Relaxed structures: amorphous Ta31Ti27Zr27Y15 oxide

A learned potential made each cell by melting and quenching, and DFT then relaxed it at 0 K.

A cell of the glass, with its volume free (O67Ta10Ti9Y4Zr9), relaxed in r2SCAN+rVV10:
99
Lattice="10.7778 0 0 0 10.7778 0 0 0 10.7778" pbc="T T T"
O 9.207 8.772 0.027
Ta 7.391 9.263 0.015
O 7.872 0.434 0.139
Zr 2.627 4.07 0.468
O 1.51 6.05 0.764
O 6.589 5.316 0.906
Ti 10.738 8.813 0.994
Ti 4.03 10.352 1.013
O 10.575 10.72 1.246
O 3.889 5.626 1.314
Ti 5.462 6.853 1.331
O 3.545 8.39 1.289
O 1.262 2.557 1.444
O 6.913 8.046 1.379
Y 5.823 3.066 1.498
Ta 8.992 1.241 1.553
Zr 8.612 5.236 1.556
O 8.069 2.972 1.709
O 4.897 1.022 1.791
O 9.904 6.913 1.761
O 3.658 3.265 2.283
O 2.711 10.636 2.462
O 0.854 8.423 2.631
O 7.849 0.273 2.768
O 10.041 4.526 2.87
O 1.659 4.703 2.879
Ta 0.643 6.425 2.897
Ti 3.535 1.557 3.131
O 5.189 6.696 3.147
O 9.941 1.683 3.238
Ta 0.597 2.969 3.202
Ti 2.684 8.949 3.385
Zr 3.656 5.209 3.475
O 7.872 5.638 3.484
O 2.478 6.963 3.571
O 4.523 9.215 3.71
O 5.582 4.185 3.804
O 1.861 1.907 4.126
Ti 8.09 1.091 4.411
O 4.628 1.761 4.428
Ti 6.299 5.911 4.487
O 10.626 6.477 4.649
O 8.096 2.868 4.67
Zr 9.047 4.62 4.905
O 0.159 3.593 5.043
O 2.996 3.972 4.991
O 2.145 9.551 4.994
O 6.485 0.139 5.103
O 6.637 7.699 5.114
Ti 5.607 9.204 5.13
O 4.604 5.649 5.541
Zr 4.931 3.386 5.771
O 8.855 0.336 5.856
O 7.324 5.381 5.983
Ta 1.752 2.972 6.153
O 4.262 8.71 6.338
O 1.938 7.043 6.435
O 0.685 1.478 6.74
O 3.395 2.135 6.688
O 6.423 2.266 6.692
O 9.817 5.251 6.723
Ta 10.747 6.997 6.658
O 9.077 7.876 6.685
Ta 2.436 9.068 6.857
O 0.459 9.03 7.034
O 6.568 9.299 6.996
Ta 6.858 0.497 7.085
Zr 7.221 7.264 7.168
Zr 10.303 0.065 7.341
O 1.804 4.407 7.322
Zr 3.392 5.869 7.457
O 4.611 4.107 7.752
O 5.35 6.711 7.882
O 2.909 10.476 7.903
O 8.373 0.634 8.277
O 5.512 0.415 8.387
O 9.41 3.213 8.376
O 0.061 6.506 8.527
O 2.945 7.847 8.629
O 7.829 5.789 8.662
Y 4.956 8.957 8.682
Y 3.871 1.896 8.813
Ta 9.545 5.071 8.767
O 0.096 0.208 9.19
O 7.139 8.408 9.182
Y 5.739 5.015 9.443
Ti 8.457 2.106 9.51
O 3.085 5.479 9.563
O 1.963 2.718 9.76
O 7.023 3.054 9.864
O 4.864 7.172 10.358
O 3.019 0.369 10.537
O 4.465 3.365 10.534
Zr 1.042 1.112 10.612
O 9.619 4.894 10.626
Ta 2.772 7.182 10.626
O 1.308 8.54 10.65
O 5.464 9.848 10.725
O 9.846 2.126 10.775

A cell of the glass, with its volume free (O66Ta10Ti8Y6Zr8), relaxed in r2SCAN+rVV10:
98
Lattice="10.7416 0 0 0 10.7416 0 0 0 10.7416" pbc="T T T"
O 10.316 6 0.139
O 1.426 0.998 0.242
O 1.871 7.412 0.202
O 5.98 10.252 0.179
O 0.298 3.529 0.295
O 3.002 3.54 0.559
O 8.547 3.863 0.681
Y 10.406 8.075 0.737
Zr 7.066 8.407 0.937
O 8.485 0.977 1.124
O 5.753 4.391 1.224
O 3.17 10.18 1.153
Y 1.477 5.428 1.34
O 5.601 1.597 1.49
O 4.994 8.307 1.6
Zr 9.729 2.522 1.661
Ta 4.493 3.201 1.688
O 3.591 6.187 1.701
O 8.341 7.179 1.825
O 0.514 9.837 2.12
Ti 1.67 0.516 2.158
Y 7.552 5.086 2.356
Zr 4.895 10.369 2.379
O 0.862 2.138 2.527
O 6.855 9.807 2.628
O 0.445 7.053 2.658
O 3.453 1.361 2.777
O 9.74 4.18 2.986
Ta 4.352 7.209 3.149
O 3.999 3.936 3.328
O 5.933 6.197 3.421
O 3.5 8.947 3.404
O 9.367 1.752 3.562
O 1.361 4.733 3.597
Y 8.521 10.55 3.785
O 6.828 3.374 3.91
Zr 10.268 5.904 4.052
Y 1.412 8.648 4.085
O 1.74 0.148 4.17
O 8.324 5.985 4.339
O 3.011 6.572 4.328
Zr 0.168 2.865 4.445
O 4.797 0.073 4.531
Ti 2.921 4.651 4.631
O 9.823 8.971 4.598
Ti 3.149 1.214 4.665
O 2.178 2.788 4.914
O 5.644 8.112 4.908
Zr 6.661 6.342 5.447
O 5.009 4.892 5.524
O 0.43 7.03 5.533
O 7.269 10.576 5.538
Ta 6.179 3.289 5.601
O 4.517 2.293 5.695
O 10.638 4.541 5.795
O 10.59 1.496 5.908
Ta 5.452 9.646 5.975
O 8.118 7.604 6.422
Ta 9.835 8.385 6.427
O 7.395 4.61 6.518
O 2.572 5.071 6.471
O 1.097 9.28 6.463
O 3.769 9.048 6.58
O 2.566 0.866 6.744
O 7.376 2.18 6.857
Ta 0.607 0.432 7.193
Ta 0.771 5.654 7.186
O 9.57 10.095 7.295
Ti 7.326 0.331 7.439
O 5.417 0.626 7.425
O 5.629 6.449 7.427
Ti 4.001 1.938 7.548
O 6.551 9.272 7.557
O 5.358 3.588 7.732
Ti 4.285 5.188 7.651
O 2.117 6.991 7.844
O 10.223 7.002 7.82
Ti 2.456 8.685 7.76
O 2.976 3.323 8.167
Ta 7.419 3.653 8.366
O 0.623 1.639 8.572
Y 7.399 7.452 8.648
O 0.616 4.574 8.719
O 9.096 3.078 8.827
O 1.351 9.899 8.867
O 7.998 5.321 9.146
O 7.866 0.476 9.152
O 3.911 5.668 9.349
O 3.564 1.244 9.393
O 3.625 8.937 9.361
Zr 1.752 2.841 9.713
O 6.507 2.68 9.793
Ti 9.637 4.571 10.052
Ta 2.712 10.518 10.107
O 6.033 7.302 10.312
O 8.519 8.586 10.285
Zr 3.916 7.22 10.621
Ta 6.986 1.071 10.729

A cell of the glass, with its volume free (O67Ta10Ti9Y4Zr9), relaxed in r2SCAN+rVV10:
99
Lattice="10.7456 0 0 0 10.7456 0 0 0 10.7456" pbc="T T T"
Ta 10.416 10.328 0.171
Ta 0.717 2.958 0.383
O 6.503 8.972 0.403
Y 8.03 2.213 0.513
O 5.398 3.287 0.513
O 8.793 6.124 0.465
O 1.113 4.761 0.74
Zr 6.943 6.924 0.667
Zr 0.074 6.439 0.889
O 8.596 10.697 0.9
Y 4.26 1.437 1.027
O 10.336 8.542 1.171
O 9.778 3.463 1.313
O 2.076 2.114 1.43
O 3.471 5.538 1.389
Ti 5.051 4.555 1.823
O 6.155 0.729 1.961
O 0.524 10.668 1.971
O 6.553 5.51 2.309
O 1.427 7.391 2.311
Zr 7.441 9.835 2.337
O 7.362 7.809 2.459
O 4.381 7.895 2.494
O 7.663 2.855 2.61
O 3.457 10.705 2.827
O 4.818 2.937 2.894
O 9.966 5.819 2.89
Ta 3.079 6.517 3.061
Ta 0.212 8.982 3.051
Zr 1.787 1.051 3.269
Zr 9.313 3.767 3.27
O 9.226 9.423 3.37
Ti 6.404 1.775 3.552
O 0.332 2.729 3.662
O 4.338 5.205 3.809
Ti 4.232 9.245 3.792
O 1.781 5.234 3.941
Ti 6.989 6.63 3.939
O 7.576 0.459 4.001
O 6.063 9.264 4.147
O 1.125 10.205 4.363
O 2.644 2.443 4.483
O 8.109 5.086 4.512
O 3.077 7.828 4.518
O 0.334 7.769 4.617
Ti 9.869 6.421 4.654
O 8.415 7.48 4.749
O 4.967 1.333 4.774
Zr 4.395 3.439 5.041
O 6.426 3.277 5.062
Ta 1.258 3.852 5.054
O 8.926 2.676 5.159
O 5.953 6.729 5.38
O 10.394 4.815 5.518
Ti 7.357 9.857 5.506
O 3.764 9.919 5.589
Y 1.862 8.784 6.055
O 9.09 10.607 6.06
Ta 7.77 4.058 6.21
O 2.72 4.128 6.301
O 6.46 0.238 6.488
Ti 4.611 0.573 6.461
O 0.63 2.459 6.568
Ta 9.659 1.626 6.709
O 7.574 8.566 6.862
O 4.541 2.424 7.076
O 10.461 8.372 7.143
O 6.152 4.643 7.232
O 8.407 5.598 7.292
O 1.742 6.717 7.308
O 2.649 0.753 7.414
Zr 6.424 6.822 7.37
O 8.346 2.719 7.547
Ti 9.215 9.567 7.81
Zr 2.511 2.8 7.958
O 10.01 0.517 8.211
O 4.824 10.196 8.208
O 2.133 9.052 8.325
O 4.76 7.106 8.433
Ta 0.804 7.522 8.623
O 7.744 9.885 8.928
Y 5.606 3.328 9.019
O 3.602 4.379 8.977
Ta 2.978 10.592 9.15
O 1.044 3.139 9.303
Ti 8.616 5.522 9.28
O 7.382 6.874 9.27
O 10.423 6.096 9.36
O 10.208 9.02 9.484
O 3.502 1.768 9.571
Ta 6.09 10.19 9.683
O 7.793 3.983 9.774
Zr 3.663 6.137 9.825
O 6.345 1.268 9.941
O 1.846 7.128 10.257
O 1.465 10.707 10.282
O 4.219 10.207 10.616
O 10.156 1.525 10.661
O 5.429 5.795 10.742

A cell of the glass, with its volume free (O70Ta10Ti9Y6Zr9), relaxed in r2SCAN+rVV10:
104
Lattice="11.0695 0 0 0 11.0695 0 0 0 11.0695" pbc="T T T"
O 2.141 0.41 0.038
O 2.178 4.547 0.116
O 9.747 6.569 0.28
O 3.541 2.321 0.705
Zr 4.398 8.277 0.749
O 9.776 2.341 0.916
O 3.818 6.378 0.863
Ta 7.903 6.417 0.935
O 8.461 9.027 0.913
Y 9.383 0.083 1.192
O 6.373 7.722 1.194
O 6.886 0.097 1.386
O 2.314 9.062 1.384
Ta 2.369 1.31 1.81
O 0.884 5.921 1.89
Ti 6.896 9.492 2.034
O 0.591 0.634 2.16
Y 2.857 4.904 2.226
O 7.018 5.49 2.344
O 1.598 2.966 2.476
O 5.025 9.376 2.495
O 9.202 6.792 2.695
O 10.392 9.624 2.692
Zr 10.605 2.546 2.767
O 3.066 0.201 3.146
O 9.885 4.368 3.079
O 9.182 1.148 3.216
Ti 10.948 5.954 3.415
Zr 1.222 9.818 3.359
O 7.822 9.925 3.535
O 7.371 3.19 3.85
Zr 9.362 8.464 3.916
Zr 7.964 5.295 4.036
O 3.806 6.208 3.974
O 0.531 7.683 3.969
Ta 7.522 1.388 4.124
O 2.929 8.782 4.249
Ti 4.359 9.915 4.206
O 5.565 0.875 4.292
O 3.585 3.568 4.255
O 1.382 5.194 4.387
O 7.622 7.459 4.561
O 0.26 2.417 4.764
O 9.733 5.857 5.097
O 5.583 9.089 5.137
O 0.935 10.464 5.108
Ta 4.584 4.956 5.232
Ta 1.655 3.454 5.3
O 6.389 5.37 5.324
Zr 2.319 7.121 5.333
O 7.96 1.445 5.835
Ta 4.58 1.479 5.838
O 9.886 8.399 5.864
O 3.798 10.825 5.975
O 2.708 2.009 6.079
Ti 7.014 8.352 6.054
O 4.994 3.376 6.453
O 3.418 5.673 6.473
O 7.913 9.815 6.64
O 0.766 6.814 6.7
Y 1.432 0.366 6.949
Ti 9.848 6.413 6.879
O 10.186 0.296 7.019
O 1.055 3.87 6.957
O 2.802 8.217 7.117
O 5.655 1.259 7.344
O 7.945 6.916 7.273
O 5.723 7.998 7.421
Ta 9.852 9.589 7.369
O 9.939 4.933 7.773
Y 7.991 0.83 7.998
O 0.696 9.66 8.079
Ti 5.555 3.023 8.33
Ta 1.351 7.793 8.325
O 10.286 7.702 8.378
Ti 11.041 3.499 8.51
Y 4.455 9.546 8.497
O 3.18 0.381 8.584
O 9.726 2.337 8.658
O 7.272 2.976 8.735
O 5.735 5.095 8.653
Ta 6.531 6.79 8.684
O 3.769 3.421 8.987
O 8.959 9.856 9.014
O 6.44 10.521 8.996
O 1.38 2.273 9.075
O 1.764 6.076 9.135
O 2.7 8.803 9.691
Ta 3.057 1.788 9.831
O 5.024 7.453 9.785
O 5.196 1.709 9.882
Y 3.723 5.455 9.862
O 7.741 7.259 10.054
O 10.588 4.212 10.176
O 7.986 1.12 10.423
Zr 8.729 3.079 10.39
O 0.617 7.869 10.419
Zr 9.646 8.455 10.369
Ti 6.187 0.289 10.545
Zr 0.608 5.758 10.923
Ti 1.54 9.594 10.931
O 4.827 10.067 10.859
O 10.81 10.1 10.969
O 7.775 4.763 11.068

A cell of the glass, with its volume free (O67Ta10Ti9Y4Zr9), relaxed in r2SCAN+rVV10:
99
Lattice="10.7418 0 0 0 10.7418 0 0 0 10.7418" pbc="T T T"
Zr 3.467 1.343 0.05
O 7.406 7.013 0.094
Y 0.978 8.488 0.409
O 9.516 8.06 0.643
Zr 6.857 4.967 0.82
O 3.175 8.524 0.978
Ti 7.73 8.835 1.128
O 4.014 2.924 1.214
O 7.398 3.056 1.204
O 9.697 1.515 1.467
O 1.783 1.724 1.493
Ta 4.635 7.346 1.536
O 5.229 5.568 1.76
O 7.209 0.055 1.941
O 4.062 0.115 1.972
O 5.997 8.555 2.045
O 0.824 10.062 2.058
O 8.226 5.781 2.243
O 2.168 5 2.395
O 1.01 7.516 2.449
Ta 2.678 3.224 2.472
Ta 0.317 0.985 2.657
O 8.624 8.797 2.736
Zr 7.805 1.921 2.821
Ti 5.574 0.023 2.965
O 3.572 7.227 3.1
Y 2.629 9.313 3.17
O 5.884 1.702 3.331
O 8.938 3.611 3.43
O 0.852 2.755 3.469
Ta 1.54 6.337 3.704
O 9.607 1.181 4.025
O 10.631 5.37 4.05
O 3.464 3.016 4.11
Ta 8.431 5.534 4.057
O 6.911 6.92 4.259
Ti 7.932 8.534 4.313
O 1.604 0.222 4.473
O 6.695 4.525 4.48
O 6.835 10.044 4.652
O 4.149 10.334 4.716
Ta 10.246 3.232 4.867
O 1.852 7.884 4.925
O 3.098 5.633 5.101
O 9.152 7.059 5.173
O 9.353 9.433 5.229
O 7.571 2.056 5.32
Zr 5.356 5.972 5.426
O 4.73 7.87 5.535
Ti 3.043 3.84 5.762
O 8.874 4.349 5.844
O 1 3.893 5.854
Ta 2.724 0.224 6.017
Zr 8.744 0.462 5.97
Ti 7.088 3.648 6.136
O 4.82 3.945 6.211
Zr 5.521 9.582 6.307
O 2.624 2.043 6.422
O 10.142 1.988 6.376
Ti 2.884 7.415 6.45
O 7.356 8.289 6.624
Ti 9.105 8.121 6.744
O 6.632 5.505 6.955
O 3.107 9.221 7.019
O 4.669 0.587 7.121
O 1.467 6.543 7.204
O 1.268 0.188 7.385
O 7.213 0.212 7.413
O 4.252 6.336 7.485
O 9.441 9.834 7.575
Zr 0.959 2.77 7.729
O 2.648 4.164 7.684
O 6.48 2.916 7.777
O 5.406 8.892 8.211
Zr 4.706 4.365 8.403
O 8.974 7.128 8.439
Ta 5.879 1.207 8.576
Y 6.481 7.071 8.64
O 10.151 1.508 8.937
O 0.361 4.285 8.859
Ta 1.772 5.724 8.947
Ti 0.934 0.288 9.149
Ti 8.753 10.587 9.146
O 4.559 2.477 9.325
O 2.236 7.684 9.314
O 1.916 1.904 9.424
Zr 3.819 8.911 9.509
O 7.576 1.322 9.658
O 6.09 5.036 9.677
O 4.894 0.098 9.921
O 3.258 5.116 9.85
O 10.369 9.993 9.983
O 7.714 9.495 10.116
Ta 9.296 6.593 10.222
O 2.299 10.287 10.174
O 4.925 7.457 10.319
Y 9.12 2.716 10.448
O 8.751 4.809 10.435
O 0.444 6.348 10.361

A cell of the glass, with its volume free (O69Ta11Ti8Y5Zr9), relaxed in r2SCAN+rVV10:
102
Lattice="10.8153 0 0 0 10.8153 0 0 0 10.8153" pbc="T T T"
O 1.273 6.941 0.02
O 1.494 2.885 0.242
O 8.843 5.775 0.263
O 7.092 8.062 0.277
O 9.093 2.838 0.423
O 6.308 2.909 0.519
O 4.242 7.93 0.599
Ta 1.388 4.702 0.665
O 2.081 9.072 0.758
Ti 8.313 9.403 0.855
O 9.881 0.097 1.077
O 9.779 8.004 1.061
O 5.366 10.455 1.059
Ti 0.996 0.002 1.258
O 0.088 5.762 1.84
Ta 4.051 9.492 1.771
O 7.695 4.542 1.927
Ta 0.811 7.673 1.944
Y 3.151 2.296 2
O 2.847 0.116 2.084
O 0.844 1.518 2.22
Zr 9.629 1.796 2.339
Ti 6.471 3.233 2.428
Zr 8.848 6.324 2.383
O 1.837 4.056 2.534
O 7.778 9.603 2.489
O 7.595 1.795 2.741
O 0.682 9.503 2.656
O 4.752 3.661 2.963
O 7.042 7.064 3.006
O 2.11 7.194 3.167
O 4.701 8.857 3.4
O 5.017 0.974 3.492
O 10.193 7.584 3.575
O 10.181 3.174 3.785
O 9.459 0.373 3.905
Y 7.192 0.113 4.148
O 6.877 3.807 4.198
O 4.364 6.315 4.207
O 2.594 2.072 4.283
Ta 5.855 7.565 4.294
Ti 1.414 3.664 4.403
O 8.847 5.587 4.356
Zr 10.525 9.623 4.407
O 2.986 4.478 5.036
Zr 5.12 4.459 4.953
Ta 4.095 1.182 5.076
Zr 8.695 3.599 5.14
O 0.731 5.389 5.113
Zr 2.515 6.529 5.159
O 6.478 8.906 5.408
O 0.999 8.009 5.641
O 6.2 6.172 5.748
Zr 9.95 6.622 5.731
O 9.3 8.794 5.795
O 0.856 10.576 5.771
O 5.891 0.542 5.89
O 8.082 1.745 5.92
O 4.756 2.727 6.033
O 3.437 10.455 5.952
O 0.792 2.842 6.094
O 3.462 8.024 6.33
O 9.54 4.602 6.621
Ti 2.04 9.22 6.618
O 6.906 3.948 6.67
Ti 0.513 1.224 7.07
Ta 6.567 2.056 7.133
O 8.313 7.083 7.156
Y 5.196 9.641 7.223
O 2.291 5.575 7.352
Ta 6.932 5.819 7.585
Zr 0.489 4.359 7.706
Ta 8.821 9.162 7.662
O 9.888 10.762 7.774
O 2.019 0.843 7.885
O 10.669 6.403 7.883
O 7.222 9.933 7.94
O 5.094 4.835 8.038
O 5.212 1.09 8.138
O 10.71 2.418 8.414
O 1.606 8.774 8.375
O 6.131 7.261 8.538
O 2.412 3.403 8.592
O 7.508 2.132 8.806
Ta 3.431 5.041 8.761
O 7.967 4.887 8.921
O 3.697 6.913 9.194
O 9.389 8.515 9.32
O 4.097 9.607 9.274
Ti 2.217 1.786 9.609
Y 9.485 1.131 9.782
O 0.295 4.789 9.826
Ta 2.796 8.433 9.82
Zr 10.201 6.726 9.87
Y 5.871 0.979 10.182
O 1.027 0.454 10.276
Ti 5.741 7.169 10.41
O 7.782 10.743 10.531
O 3.683 1.626 10.59
Ta 7.719 4.193 10.712
O 3.108 4.928 10.753
O 6.115 5.479 10.753
